Relaxed crystal structures

PdVF6 (P2/m), relaxed in r2SCAN+U:
{"group": "P2/m", "cell": {"a": 5.433, "b": 3.989, "c": 5.566, "beta": 90.29}, "sites": [["Pd", "1a", 0, 0, 0], ["V", "1g", 0.5, 0, 0.5], ["F", "1b", 0, 0.5, 0], ["F", "1h", 0.5, 0.5, 0.5], ["F", "2m", 0.2119, 0, 0.663], ["F", "2m", 0.3418, 0, 0.2105]]}

AuVF6 (P2/m), relaxed in r2SCAN+U:
{"group": "P2/m", "cell": {"a": 6.208, "b": 3.999, "c": 5.434, "beta": 102.7}, "sites": [["Au", "1a", 0, 0, 0], ["V", "1g", 0.5, 0, 0.5], ["F", "1b", 0, 0.5, 0], ["F", "1h", 0.5, 0.5, 0.5], ["F", "2m", 0.2497, 0, 0.5977], ["F", "2m", 0.3422, 0, 0.1592]]}

AuVF7 (C2/m), relaxed in r2SCAN+U:
{"group": "C2/m", "cell": {"a": 7.455, "b": 7.913, "c": 4.236, "beta": 103.9}, "sites": [["Au", "2a", 0, 0, 0], ["V", "2b", 0, 0.5, 0], ["F", "2c", 0, 0, 0.5], ["F", "4i", 0.2889, 0, 0.1596], ["F", "8j", 0.3998, 0.159, 0.7253]]}

AuVF7 (Cm), relaxed in r2SCAN+U:
{"group": "Cm", "cell": {"a": 9.686, "b": 6.733, "c": 4.273, "beta": 100.84}, "sites": [["Au", "2a", 0.5, 0, 0], ["V", "2a", 0.0976, 0, 0.2944], ["F", "2a", 0.4913, 0, 0.4969], ["F", "4b", 0.0017, 0.1953, -0.0059], ["F", "2a", 0.223, 0, 0.0469], ["F", "4b", 0.1785, 0.1923, 0.5204], ["F", "2a", 0.9424, 0, 0.4372]]}

AuVF7 (Pm), relaxed in r2SCAN+U:
{"group": "Pm", "cell": {"a": 4.891, "b": 6.653, "c": 4.301, "beta": 104.23}, "sites": [["Au", "1b", 0, 0.5, 0], ["V", "1a", 0.2381, 0, 0.2859], ["F", "1b", 0.9907, 0.5, 0.4971], ["F", "2c", 0.0026, 0.1951, 0.9961], ["F", "1a", 0.4374, 0, 1.004], ["F", "2c", 0.4173, 0.1996, 0.4927], ["F", "1a", 0.9577, 0, 0.4627]]}

AuVF7 (P1), relaxed in r2SCAN+U:
{"group": "P1", "cell": {"a": 5.506, "b": 6.726, "c": 4.269, "alpha": 89.52, "beta": 78.44, "gamma": 61.22}, "sites": [["Au", "1a", 0, 0.5, 0], ["V", "1a", 0.1996, 0.9235, -0.3026], ["F", "1a", 0.9846, 0.5071, 0.5036], ["F", "1a", -0.0009, 0.1952, 1.0052], ["F", "1a", 0.0138, 0.7995, 1.0095], ["F", "1a", 0.4563, 0.8285, 0.9292], ["F", "1a", 0.354, 0.0565, 0.4595], ["F", "1a", 0.3667, 0.6664, 0.4646], ["F", "1a", 0.8843, 0.0423, 0.57]]}

PdVF7 (Cm), relaxed in r2SCAN+U:
{"group": "Cm", "cell": {"a": 8.848, "b": 6.822, "c": 4.242, "beta": 90.78}, "sites": [["Pd", "2a", 0.48, 0, 0], ["V", "2a", 0.0793, 0, 0.2681], ["F", "2a", 0.4782, 0, 0.4993], ["F", "4b", -0.0067, 0.1867, -0.0008], ["F", "2a", 0.2397, 0, -0.0131], ["F", "4b", 0.169, 0.1876, 0.4667], ["F", "2a", 0.9152, 0, 0.4782]]}

PdVF7 (P-1), relaxed in r2SCAN+U:
{"group": "P-1", "cell": {"a": 5.202, "b": 5.532, "c": 4.294, "alpha": 89.24, "beta": 108.91, "gamma": 88.94}, "sites": [["V", "1a", 0, 0, 0], ["Pd", "1e", 0.5, 0.5, 0], ["F", "1h", 0.5, 0.5, 0.5], ["F", "2i", 0.2354, 0.9496, 0.3864], ["F", "2i", 0.2463, 0.184, 0.8936], ["F", "2i", 0.1279, 0.7267, 0.8619]]}
